Relaxed crystal structures

VZnC (I4/mmm), relaxed in r2SCAN:
{"group": "I4/mmm", "cell": {"a": 2.888, "c": 17.216}, "sites": [["V", "4e", 0, 0, 0.1935], ["Zn", "4e", 0, 0, 0.4307], ["C", "4e", 0, 0, 0.3094]]}

VZnC (P4/mmm), relaxed in r2SCAN:
{"group": "P4/mmm", "cell": {"a": 2.869, "c": 4.145}, "sites": [["C", "1a", 0, 0, 0], ["V", "1c", 0.5, 0.5, 0], ["Zn", "1b", 0, 0, 0.5]]}

VZnC (P3m1), relaxed in r2SCAN:
{"group": "P3m1", "cell": {"a": 2.946, "c": 9.004}, "sites": [["V", "1a", 0, 0, 0], ["C", "1b", "1/3", "2/3", 0.112], ["V", "1c", "2/3", "1/3", 0.2528], ["C", "1a", 0, 0, 0.3792], ["Zn", "1b", "1/3", "2/3", 0.5133], ["Zn", "1c", "2/3", "1/3", 0.7633]]}

VZnC (P4/nmm), relaxed in r2SCAN:
{"group": "P4/nmm", "origin": 2, "cell": {"a": 2.917, "c": 99.667}, "sites": [["C", "2c", 0.25, 0.25, 0.0104], ["C", "2c", 0.25, 0.25, 0.0521], ["C", "2c", 0.25, 0.25, 0.0937], ["C", "2c", 0.25, 0.25, 0.1354], ["C", "2c", 0.25, 0.25, 0.1771], ["C", "2c", 0.25, 0.25, 0.2187], ["C", "2c", 0.25, 0.25, 0.2611], ["C", "2c", 0.25, 0.25, 0.9688], ["C", "2c", 0.25, 0.25, 0.9271], ["C", "2c", 0.25, 0.25, 0.8854], ["C", "2c", 0.25, 0.25, 0.8438], ["C", "2c", 0.25, 0.25, 0.802], ["C", "2c", 0.25, 0.25, 0.7603], ["V", "2c", 0.25, 0.25, 0.0313], ["V", "2c", 0.25, 0.25, 0.0729], ["V", "2c", 0.25, 0.25, 0.1145], ["V", "2c", 0.25, 0.25, 0.1564], ["V", "2c", 0.25, 0.25, 0.1977], ["V", "2c", 0.25, 0.25, 0.2393], ["V", "2c", 0.25, 0.25, 0.9895], ["V", "2c", 0.25, 0.25, 0.948], ["V", "2c", 0.25, 0.25, 0.9062], ["V", "2c", 0.25, 0.25, 0.8646], ["V", "2c", 0.25, 0.25, 0.823], ["V", "2c", 0.25, 0.25, 0.7811], ["V", "2c", 0.25, 0.25, 0.741], ["Zn", "2c", 0.25, 0.25, 0.2819], ["Zn", "2c", 0.25, 0.25, 0.3159], ["Zn", "2c", 0.25, 0.25, 0.3511], ["Zn", "2c", 0.25, 0.25, 0.3862], ["Zn", "2c", 0.25, 0.25, 0.4212], ["Zn", "2c", 0.25, 0.25, 0.4562], ["Zn", "2c", 0.25, 0.25, 0.4912], ["Zn", "2c", 0.25, 0.25, 0.5263], ["Zn", "2c", 0.25, 0.25, 0.5613], ["Zn", "2c", 0.25, 0.25, 0.5963], ["Zn", "2c", 0.25, 0.25, 0.6314], ["Zn", "2c", 0.25, 0.25, 0.6665], ["Zn", "2c", 0.25, 0.25, 0.7017]]}

VZnC (P21/m), relaxed in r2SCAN:
{"group": "P2_1/m", "cell": {"a": 2.922, "b": 2.913, "c": 99.958, "beta": 90.81}, "sites": [["C", "2e", 0.2549, 0.25, 0.0104], ["C", "2e", 0.2746, 0.25, 0.052], ["C", "2e", 0.2944, 0.25, 0.0935], ["C", "2e", 0.3142, 0.25, 0.135], ["C", "2e", 0.3343, 0.25, 0.1766], ["C", "2e", 0.3543, 0.25, 0.2181], ["C", "2e", 0.3752, 0.25, 0.2604], ["C", "2e", 0.2352, 0.25, 0.9688], ["C", "2e", 0.2155, 0.25, 0.9273], ["C", "2e", 0.1957, 0.25, 0.8857], ["C", "2e", 0.1758, 0.25, 0.8442], ["C", "2e", 0.1557, 0.25, 0.8026], ["C", "2e", 0.1355, 0.25, 0.761], ["V", "2e", 0.2648, 0.25, 0.0312], ["V", "2e", 0.2845, 0.25, 0.0727], ["V", "2e", 0.3043, 0.25, 0.1142], ["V", "2e", 0.3243, 0.25, 0.1559], ["V", "2e", 0.344, 0.25, 0.1972], ["V", "2e", 0.3644, 0.25, 0.2386], ["V", "2e", 0.2451, 0.25, 0.9896], ["V", "2e", 0.2254, 0.25, 0.9481], ["V", "2e", 0.2056, 0.25, 0.9065], ["V", "2e", 0.1858, 0.25, 0.865], ["V", "2e", 0.1658, 0.25, 0.8235], ["V", "2e", 0.1452, 0.25, 0.7817], ["V", "2e", 0.1262, 0.25, 0.7417], ["Zn", "2e", 0.3984, 0.25, 0.2811], ["Zn", "2e", 0.4994, 0.25, 0.3151], ["Zn", "2e", 0.6605, 0.25, 0.3506], ["Zn", "2e", 0.7964, 0.25, 0.3858], ["Zn", "2e", 0.9354, 0.25, 0.4209], ["Zn", "2e", 0.0771, 0.25, 0.456], ["Zn", "2e", 0.2162, 0.25, 0.4912], ["Zn", "2e", 0.3545, 0.25, 0.5264], ["Zn", "2e", 0.49, 0.25, 0.5615], ["Zn", "2e", 0.6355, 0.25, 0.5967], ["Zn", "2e", 0.7723, 0.25, 0.6318], ["Zn", "2e", -0.0859, 0.25, 0.667], ["Zn", "2e", 0.0726, 0.25, 0.7026]]}

VZnC (P2/m), relaxed in r2SCAN:
{"group": "P2/m", "cell": {"a": 5.901, "b": 2.921, "c": 48.917, "beta": 92.87}, "sites": [["V", "1a", 0, 0, 0], ["V", "1d", 0.5, 0, 0], ["V", "2m", 0.0331, 0, 0.0845], ["V", "2m", 0.0717, 0, 0.1699], ["V", "2m", 0.1028, 0, 0.2513], ["V", "2m", 0.3932, 0, 0.7481], ["V", "2m", 0.4305, 0, 0.8304], ["V", "2m", 0.4628, 0, 0.9154], ["V", "2n", 0.1678, 0.5, 0.7887], ["V", "2n", 0.1948, 0.5, 0.873], ["V", "2n", 0.2334, 0.5, 0.9574], ["V", "2n", 0.2688, 0.5, 0.0427], ["V", "2n", 0.3004, 0.5, 0.1267], ["V", "2n", 0.344, 0.5, 0.2114], ["Zn", "2m", 0.1529, 0, 0.3293], ["Zn", "2m", 0.2205, 0, 0.5033], ["Zn", "2m", 0.2753, 0, 0.5591], ["Zn", "2m", 0.3159, 0, 0.4237], ["Zn", "2m", 0.3635, 0, 0.6126], ["Zn", "2m", 0.4002, 0, 0.6692], ["Zn", "2n", 0.0326, 0.5, 0.5903], ["Zn", "2n", 0.0433, 0.5, 0.4629], ["Zn", "2n", 0.1133, 0.5, 0.6427], ["Zn", "2n", 0.1364, 0.5, 0.702], ["Zn", "2n", 0.2917, 0.5, 0.3747], ["Zn", "2n", 0.3769, 0.5, 0.2965], ["Zn", "2n", 0.4672, 0.5, 0.4699], ["C", "2m", 0.0177, 0, 0.0423], ["C", "2m", 0.053, 0, 0.1273], ["C", "2m", 0.0882, 0, 0.2121], ["C", "2m", 0.4116, 0, 0.788], ["C", "2m", 0.4472, 0, 0.8727], ["C", "2m", 0.4825, 0, 0.9577], ["C", "2n", 0.1429, 0.5, 0.7445], ["C", "2n", 0.1794, 0.5, 0.8306], ["C", "2n", 0.2148, 0.5, 0.9152], ["C", "2n", 0.2499, 0.5, 0], ["C", "2n", 0.2853, 0.5, 0.0848], ["C", "2n", 0.3204, 0.5, 0.1694], ["C", "2n", 0.3553, 0.5, 0.2551]]}

VZnC (P-1), relaxed in r2SCAN:
{"group": "P-1", "cell": {"a": 5.029, "b": 5.031, "c": 38.984, "alpha": 92.41, "beta": 88.77, "gamma": 119.99}, "sites": [["V", "2i", 0.3332, 0.0096, 0.0301], ["V", "2i", 0.6664, 0.6754, 0.0275], ["V", "2i", -0.0003, 0.3421, 0.0276], ["C", "2i", 0.0002, 0.0182, 0.0567], ["C", "2i", 0.3329, 0.685, 0.0567], ["C", "2i", 0.666, 0.3516, 0.0567], ["V", "2i", 0.6893, 0.0281, 0.0871], ["V", "2i", -0.0234, 0.6718, 0.087], ["V", "2i", 0.3328, 0.3843, 0.087], ["C", "2i", 0.666, 0.7051, 0.1187], ["C", "2i", -0.0007, 0.3717, 0.1187], ["V", "2i", -0.0248, 0.0466, 0.1504], ["V", "2i", 0.3345, 0.6935, 0.1504], ["V", "2i", 0.6876, 0.4059, 0.1504], ["C", "2i", 0.6653, 0.0548, 0.1807], ["C", "2i", -0.0042, 0.7255, 0.1807], ["C", "2i", 0.336, 0.3951, 0.1807], ["V", "2i", 0.3322, 0.0665, 0.2053], ["V", "2i", 0.6657, 0.7356, 0.2126], ["V", "2i", -0.001, 0.4005, 0.2076], ["Zn", "2i", 0.1593, 0.2452, 0.2627], ["Zn", "2i", 0.6652, 0.2585, 0.2627], ["Zn", "2i", 0.1725, 0.7524, 0.2627], ["Zn", "2i", 0.6656, 0.7595, 0.2854], ["Zn", "2i", 0.3319, 0.1043, 0.3218], ["Zn", "2i", 0.8346, 0.115, 0.3417], ["Zn", "2i", 0.3277, 0.6095, 0.3417], ["Zn", "2i", 0.833, 0.608, 0.3417], ["Zn", "2i", 0.1665, 0.3009, 0.4077], ["Zn", "2i", 0.6665, 0.3009, 0.408], ["Zn", "2i", 0.1664, 0.8011, 0.408], ["Zn", "2i", 0.6665, 0.7988, 0.4015], ["C", "2i", 0.3333, 0.1667, 0.5], ["C", "2i", 0.8333, 0.1667, 0.5], ["C", "2i", 0.3333, 0.6667, 0.5], ["C", "2i", 0.8333, 0.6667, 0.5]]}

VZnC (P1), relaxed in r2SCAN:
{"group": "P1", "cell": {"a": 5.046, "b": 5.042, "c": 42.24, "alpha": 88.88, "beta": 90.55, "gamma": 120.02}, "sites": [["C", "1a", 0.3333, 0.6667, 0], ["C", "1a", 0.6654, 0.3311, 0], ["V", "1a", 0.3572, -0.0062, 0.0305], ["V", "1a", 0.6402, 0.6341, 0.0289], ["V", "1a", 0.0002, 0.3541, 0.029], ["C", "1a", 0.6669, -0.0105, 0.0566], ["C", "1a", 0.0023, 0.6608, 0.0567], ["C", "1a", 0.3311, 0.3183, 0.0567], ["V", "1a", -0.0241, -0.0149, 0.0828], ["V", "1a", 0.3325, 0.6247, 0.0845], ["V", "1a", 0.6929, 0.345, 0.0845], ["C", "1a", 0.6689, 0.6476, 0.1134], ["C", "1a", 0.0016, 0.3128, 0.1134], ["V", "1a", 0.6905, -0.0275, 0.1425], ["V", "1a", -0.0253, 0.6189, 0.1427], ["V", "1a", 0.3364, 0.334, 0.1427], ["C", "1a", -0.0014, -0.0315, 0.1703], ["C", "1a", 0.3366, 0.6372, 0.1704], ["C", "1a", 0.6677, 0.3067, 0.1704], ["V", "1a", 0.3344, -0.0329, 0.1926], ["V", "1a", 0.6681, 0.6334, 0.2014], ["V", "1a", 0.0001, 0.2994, 0.195], ["Zn", "1a", 0.1717, 0.1285, 0.2457], ["Zn", "1a", 0.6655, 0.118, 0.2458], ["Zn", "1a", 0.1611, 0.6248, 0.2457], ["V", "1a", 0.6655, 0.6191, 0.2718], ["Zn", "1a", 0.3324, -0.0514, 0.2984], ["Zn", "1a", 0.8335, -0.0521, 0.3249], ["Zn", "1a", 0.3287, 0.4416, 0.325], ["Zn", "1a", 0.8351, 0.4431, 0.325], ["Zn", "1a", 0.1662, 0.1002, 0.3837], ["Zn", "1a", 0.6642, 0.1003, 0.3837], ["Zn", "1a", 0.1662, 0.6023, 0.3837], ["Zn", "1a", 0.6656, 0.6014, 0.381], ["Zn", "1a", 0.3322, -0.0757, 0.4451], ["Zn", "1a", 0.8319, -0.0758, 0.4424], ["Zn", "1a", 0.3328, 0.4251, 0.4424], ["Zn", "1a", 0.8319, 0.425, 0.4424], ["C", "1a", 0.4989, 0.2433, 0.5291], ["C", "1a", 0.9989, 0.2432, 0.5291], ["C", "1a", 0.4989, 0.7431, 0.5291], ["C", "1a", 0.9988, 0.7431, 0.5291], ["C", "1a", 0.8322, 0.9098, 0.5291], ["C", "1a", 0.3322, 0.9098, 0.5291], ["C", "1a", 0.8322, 0.4098, 0.5291], ["C", "1a", 0.3322, 0.4098, 0.5291], ["V", "1a", 0.6415, 0.004, 0.9695], ["V", "1a", 0.3585, 0.3637, 0.971], ["V", "1a", -0.0015, 0.6436, 0.971], ["C", "1a", 0.3318, 0.0083, 0.9434], ["C", "1a", -0.0035, 0.3369, 0.9433], ["C", "1a", 0.6676, 0.6795, 0.9433], ["V", "1a", 0.0228, 0.0126, 0.9172], ["V", "1a", 0.6662, 0.373, 0.9154], ["V", "1a", 0.3059, 0.6529, 0.9154], ["C", "1a", 0.3298, 0.3502, 0.8866], ["C", "1a", -0.0028, 0.685, 0.8866], ["V", "1a", 0.3082, 0.0249, 0.8575], ["V", "1a", 0.0236, 0.3787, 0.8573], ["V", "1a", 0.6627, 0.6641, 0.8573], ["C", "1a", 0, 0.029, 0.8297], ["C", "1a", 0.6623, 0.3606, 0.8295], ["C", "1a", 0.3309, 0.6912, 0.8295], ["V", "1a", 0.6643, 0.0307, 0.8073], ["V", "1a", 0.3307, 0.3643, 0.799], ["V", "1a", -0.0015, 0.6982, 0.8048], ["Zn", "1a", 0.8285, 0.8703, 0.7542], ["Zn", "1a", 0.3328, 0.8785, 0.7541], ["Zn", "1a", 0.8369, 0.3734, 0.7542], ["V", "1a", 0.3333, 0.3785, 0.7302], ["Zn", "1a", 0.6663, 0.049, 0.7022], ["Zn", "1a", 0.1646, 0.0487, 0.6768], ["Zn", "1a", 0.6708, 0.556, 0.6767], ["Zn", "1a", 0.1634, 0.5549, 0.6767], ["Zn", "1a", 0.8334, 0.8966, 0.6144], ["Zn", "1a", 0.3321, 0.8965, 0.6145], ["Zn", "1a", 0.8334, 0.3978, 0.6145], ["Zn", "1a", 0.3329, 0.3958, 0.6212]]}

VZnC (P1), relaxed in r2SCAN:
{"group": "P1", "cell": {"a": 5.056, "b": 5.055, "c": 37.343, "alpha": 91.35, "beta": 89.94, "gamma": 119.92}, "sites": [["V", "1a", 0.3333, 0, 0.031], ["V", "1a", 0.6663, 0.6659, 0.0282], ["V", "1a", -0.0002, 0.3327, 0.0283], ["C", "1a", 0.0034, 0.0061, 0.0585], ["C", "1a", 0.3359, 0.6731, 0.0585], ["C", "1a", 0.669, 0.3394, 0.0585], ["V", "1a", 0.6969, 0.0135, 0.0901], ["V", "1a", 0.9821, 0.6561, 0.09], ["V", "1a", 0.3393, 0.3704, 0.09], ["C", "1a", 0.676, 0.6875, 0.123], ["C", "1a", 0.0094, 0.354, 0.123], ["V", "1a", 0.9879, 0.026, 0.156], ["V", "1a", 0.348, 0.672, 0.1561], ["V", "1a", 0.7021, 0.3864, 0.156], ["C", "1a", 0.6821, 0.032, 0.1875], ["C", "1a", 0.0134, 0.7026, 0.1875], ["C", "1a", 0.3527, 0.3712, 0.1876], ["V", "1a", 0.3523, 0.0407, 0.2132], ["V", "1a", 0.6869, 0.7095, 0.2205], ["V", "1a", 0.0184, 0.3751, 0.2154], ["Zn", "1a", 0.1846, 0.2116, 0.2727], ["Zn", "1a", 0.6906, 0.2297, 0.2731], ["Zn", "1a", 0.1949, 0.7204, 0.2731], ["Zn", "1a", 0.6873, 0.7308, 0.2964], ["Zn", "1a", 0.4039, 0.0311, 0.3361], ["Zn", "1a", 0.91, 0.0394, 0.3589], ["Zn", "1a", 0.4034, 0.5344, 0.3591], ["Zn", "1a", 0.9107, 0.5265, 0.3441], ["Zn", "1a", 0.2656, 0.199, 0.4184], ["Zn", "1a", 0.7638, 0.2052, 0.4313], ["Zn", "1a", 0.2638, 0.7053, 0.4316], ["Zn", "1a", 0.7645, 0.6999, 0.418], ["Zn", "1a", 0.4387, 0.0515, 0.4954], ["Zn", "1a", 0.9405, 0.0497, 0.4962], ["Zn", "1a", 0.4406, 0.5496, 0.496], ["Zn", "1a", 0.939, 0.5509, 0.495], ["Zn", "1a", 0.2806, 0.2327, 0.5634], ["Zn", "1a", 0.7802, 0.2329, 0.5618], ["Zn", "1a", 0.2797, 0.7323, 0.5617], ["Zn", "1a", 0.7801, 0.7329, 0.5629], ["Zn", "1a", 0.4535, 0.0813, 0.631], ["Zn", "1a", 0.9528, 0.0814, 0.6295], ["Zn", "1a", 0.4529, 0.5816, 0.6297], ["Zn", "1a", 0.9536, 0.5813, 0.6312], ["C", "1a", 0.635, -0.0674, 0.7278], ["C", "1a", 0.1356, -0.0666, 0.7278], ["C", "1a", 0.6342, 0.4324, 0.7278], ["C", "1a", 0.1352, 0.432, 0.7278], ["C", "1a", -0.0318, 0.599, 0.7266], ["C", "1a", 0.4679, 0.5982, 0.7279], ["C", "1a", -0.0305, 0.1001, 0.7279], ["C", "1a", 0.4676, 0.0997, 0.7279], ["V", "1a", 0.66, -0.0133, 0.9681], ["V", "1a", 0.3269, 0.3209, 0.9709], ["V", "1a", -0.0065, 0.6539, 0.9708], ["C", "1a", -0.0101, -0.0194, 0.9406], ["C", "1a", 0.6572, 0.3136, 0.9406], ["C", "1a", 0.3243, 0.6473, 0.9407], ["V", "1a", 0.2975, -0.0268, 0.909], ["V", "1a", 0.0102, 0.3295, 0.9091], ["V", "1a", 0.6538, 0.6172, 0.9091], ["C", "1a", 0.3172, 0.2992, 0.876], ["C", "1a", -0.0162, 0.6327, 0.8761], ["V", "1a", 0.0076, -0.0385, 0.8433], ["V", "1a", 0.6444, 0.3161, 0.8433], ["V", "1a", 0.2895, 0.5981, 0.8433], ["C", "1a", 0.3111, -0.0488, 0.812], ["C", "1a", -0.0238, 0.2842, 0.812], ["C", "1a", 0.6441, 0.6191, 0.812], ["V", "1a", 0.6411, -0.0543, 0.7859], ["V", "1a", 0.307, 0.2773, 0.7786], ["V", "1a", -0.0258, 0.6118, 0.7839]]}

VZnC (C2/m), relaxed in r2SCAN:
{"group": "C2/m", "cell": {"a": 4.127, "b": 4.119, "c": 50.238, "beta": 92.29}, "sites": [["V", "2a", 0, 0, 0], ["V", "4i", 0.0402, 0, 0.0825], ["V", "4i", 0.081, 0, 0.1658], ["V", "4i", 0.1195, 0, 0.2455], ["V", "4i", 0.3997, 0, 0.7937], ["V", "4i", 0.4399, 0, 0.8763], ["V", "4i", 0.4797, 0, 0.9583], ["Zn", "2c", 0, 0, 0.5], ["Zn", "4i", 0.1057, 0, 0.5693], ["Zn", "4i", 0.1771, 0, 0.3235], ["Zn", "4i", 0.2574, 0, 0.641], ["Zn", "4i", 0.3255, 0, 0.3953], ["Zn", "4i", 0.3544, 0, 0.7093], ["Zn", "4i", 0.4502, 0, 0.4655], ["C", "2b", 0, 0.5, 0], ["C", "4i", 0.0201, 0, 0.0413], ["C", "4i", 0.0605, 0, 0.1243], ["C", "4i", 0.1009, 0, 0.207], ["C", "4i", 0.3786, 0, 0.7504], ["C", "4i", 0.4196, 0, 0.8346], ["C", "4i", 0.4596, 0, 0.9172]]}

VZnC (C2/m), relaxed in r2SCAN:
{"group": "C2/m", "cell": {"a": 99.744, "b": 2.911, "c": 5.898, "beta": 91.98}, "sites": [["V", "2a", 0, 0, 0], ["V", "2c", 0, 0, 0.5], ["V", "4i", 0.0415, 0, 0.0231], ["V", "4i", 0.0415, 0, 0.5253], ["V", "4i", 0.0833, 0, 0.0499], ["V", "4i", 0.0832, 0, 0.5473], ["V", "4i", 0.1233, 0, 0.0736], ["V", "4i", 0.1236, 0, 0.5702], ["V", "4i", 0.3963, 0, 0.1949], ["V", "4i", 0.3963, 0, 0.6842], ["V", "4i", 0.4377, 0, 0.2127], ["V", "4i", 0.4378, 0, 0.7148], ["V", "4i", 0.4791, 0, 0.238], ["V", "4i", 0.4791, 0, 0.7376], ["Zn", "4i", 0.162, 0, 0.0752], ["Zn", "4i", 0.1621, 0, 0.6292], ["Zn", "4i", 0.1904, 0, 0.6332], ["Zn", "4i", 0.2078, 0, 0.9869], ["Zn", "4i", 0.2177, 0, 0.5739], ["Zn", "4i", 0.2445, 0, 0.1518], ["Zn", "4i", 0.2613, 0, 0.5082], ["Zn", "4i", 0.2715, 0, 0.0982], ["Zn", "4i", 0.2981, 0, 0.6752], ["Zn", "4i", 0.3155, 0, 0.0265], ["Zn", "4i", 0.3244, 0, 0.6355], ["Zn", "4i", 0.3538, 0, 0.6572], ["Zn", "4i", 0.3545, 0, 0.1664], ["C", "4i", 0.0208, 0, 0.0121], ["C", "4i", 0.0208, 0, 0.512], ["C", "4i", 0.0624, 0, 0.0364], ["C", "4i", 0.0624, 0, 0.5365], ["C", "4i", 0.104, 0, 0.0607], ["C", "4i", 0.104, 0, 0.5605], ["C", "4i", 0.3748, 0, 0.1761], ["C", "4i", 0.3747, 0, 0.6776], ["C", "4i", 0.4169, 0, 0.2014], ["C", "4i", 0.4169, 0, 0.7017], ["C", "4i", 0.4584, 0, 0.2258], ["C", "4i", 0.4584, 0, 0.7257], ["C", "4i", 0.5, 0, 0.25]]}

V3C2 (C2/m), no spin, relaxed in r2SCAN:
{"group": "C2/m", "cell": {"a": 5.039, "b": 8.728, "c": 9.386, "beta": 100.3}, "sites": [["V", "4i", 0.124, 0, 0.3732], ["V", "4i", 0.3123, 0, 0.867], ["V", "8j", 0.1277, 0.3333, 0.3839], ["V", "8j", 0.2223, 0.1781, 0.1334], ["C", "4g", 0, 0.3334, 0], ["C", "4i", 0.4198, 0, 0.2612], ["C", "8j", 0.0796, 0.1667, 0.7388]]}

VZnC (P-3), relaxed in r2SCAN:
{"group": "P-3", "cell": {"a": 5.035, "c": 38.641}, "sites": [["V", "2c", 0, 0, 0.0966], ["V", "2c", 0, 0, 0.2798], ["V", "2d", "1/3", "2/3", 0.0912], ["V", "2d", "1/3", "2/3", 0.2757], ["V", "2d", "1/3", "2/3", 0.7262], ["V", "2d", "1/3", "2/3", 0.9009], ["V", "6g", 0.0223, 0.3315, 0.218], ["V", "6g", 0.0246, 0.689, 0.154], ["Zn", "2c", 0, 0, 0.3513], ["Zn", "2d", "1/3", "2/3", 0.0164], ["Zn", "2d", "1/3", "2/3", 0.6065], ["Zn", "6g", 0.0003, 0.5046, 0.668], ["Zn", "6g", 0.1591, 0.3327, 0.9592], ["Zn", "6g", 0.1691, 0.339, 0.4077], ["C", "2c", 0, 0, 0.1861], ["C", "2d", "1/3", "2/3", 0.186], ["C", "2d", "1/3", "2/3", 0.5], ["C", "6g", 0.0009, 0.3312, 0.7514], ["C", "6g", 0.0028, 0.3368, 0.1236], ["C", "6g", 0.1667, 0.3335, 0.5]]}

VZnC (C2/m), relaxed in r2SCAN:
{"group": "C2/m", "cell": {"a": 98.163, "b": 2.926, "c": 5.893, "beta": 92.56}, "sites": [["V", "2a", 0, 0, 0], ["V", "2c", 0, 0, 0.5], ["V", "4i", 0.0421, 0, 0.0313], ["V", "4i", 0.0421, 0, 0.5317], ["V", "4i", 0.0845, 0, 0.063], ["V", "4i", 0.0846, 0, 0.5632], ["V", "4i", 0.1253, 0, 0.592], ["V", "4i", 0.1255, 0, 0.0957], ["V", "4i", 0.3947, 0, 0.1658], ["V", "4i", 0.3947, 0, 0.6767], ["V", "4i", 0.4368, 0, 0.2037], ["V", "4i", 0.4368, 0, 0.7016], ["V", "4i", 0.4787, 0, 0.2339], ["V", "4i", 0.4787, 0, 0.7343], ["Zn", "4i", 0.1637, 0, 0.6352], ["Zn", "4i", 0.1653, 0, 0.0788], ["Zn", "4i", 0.1934, 0, 0.1224], ["Zn", "4i", 0.2118, 0, 0.8101], ["Zn", "4i", 0.2197, 0, 0.2218], ["Zn", "4i", 0.2459, 0, 0.322], ["Zn", "4i", 0.2638, 0, 0.0214], ["Zn", "4i", 0.2709, 0, 0.4382], ["Zn", "4i", 0.2965, 0, 0.5411], ["Zn", "4i", 0.3137, 0, 0.219], ["Zn", "4i", 0.3221, 0, 0.6272], ["Zn", "4i", 0.3515, 0, 0.6546], ["Zn", "4i", 0.3523, 0, 0.1326], ["C", "4i", 0.0211, 0, 0.0158], ["C", "4i", 0.0211, 0, 0.5158], ["C", "4i", 0.0634, 0, 0.0473], ["C", "4i", 0.0634, 0, 0.5474], ["C", "4i", 0.1057, 0, 0.0791], ["C", "4i", 0.1057, 0, 0.5788], ["C", "4i", 0.3729, 0, 0.1562], ["C", "4i", 0.3727, 0, 0.6541], ["C", "4i", 0.4156, 0, 0.187], ["C", "4i", 0.4156, 0, 0.6867], ["C", "4i", 0.4577, 0, 0.2184], ["C", "4i", 0.4577, 0, 0.7185], ["C", "4i", 0.5, 0, 0.25]]}

VZnC (C2/m), relaxed in r2SCAN:
{"group": "C2/m", "cell": {"a": 60.517, "b": 2.925, "c": 5.891, "beta": 93.31}, "sites": [["V", "4i", 0.1322, 0, 0.0536], ["V", "4i", 0.132, 0, 0.5574], ["V", "4i", 0.1985, 0, 0.0947], ["V", "4i", 0.1986, 0, 0.5945], ["V", "4i", 0.2671, 0, 0.1337], ["V", "4i", 0.2671, 0, 0.6363], ["V", "4i", 0.3353, 0, 0.1795], ["V", "4i", 0.3352, 0, 0.6713], ["Zn", "4i", 0.0229, 0, 0.492], ["Zn", "4i", 0.0309, 0, 0.0824], ["Zn", "4i", 0.0658, 0, 0.4603], ["Zn", "4i", 0.0726, 0, 0.0303], ["Zn", "4i", 0.4039, 0, 0.6978], ["Zn", "4i", 0.4055, 0, 0.2415], ["Zn", "4i", 0.4526, 0, 0.2352], ["Zn", "4i", 0.4972, 0, 0.2124], ["C", "4i", 0.1641, 0, 0.0741], ["C", "4i", 0.1642, 0, 0.5744], ["C", "4i", 0.2328, 0, 0.115], ["C", "4i", 0.2328, 0, 0.6147], ["C", "4i", 0.3013, 0, 0.1552], ["C", "4i", 0.3013, 0, 0.6553], ["C", "4i", 0.3705, 0, 0.6975], ["C", "4i", 0.3709, 0, 0.1957]]}
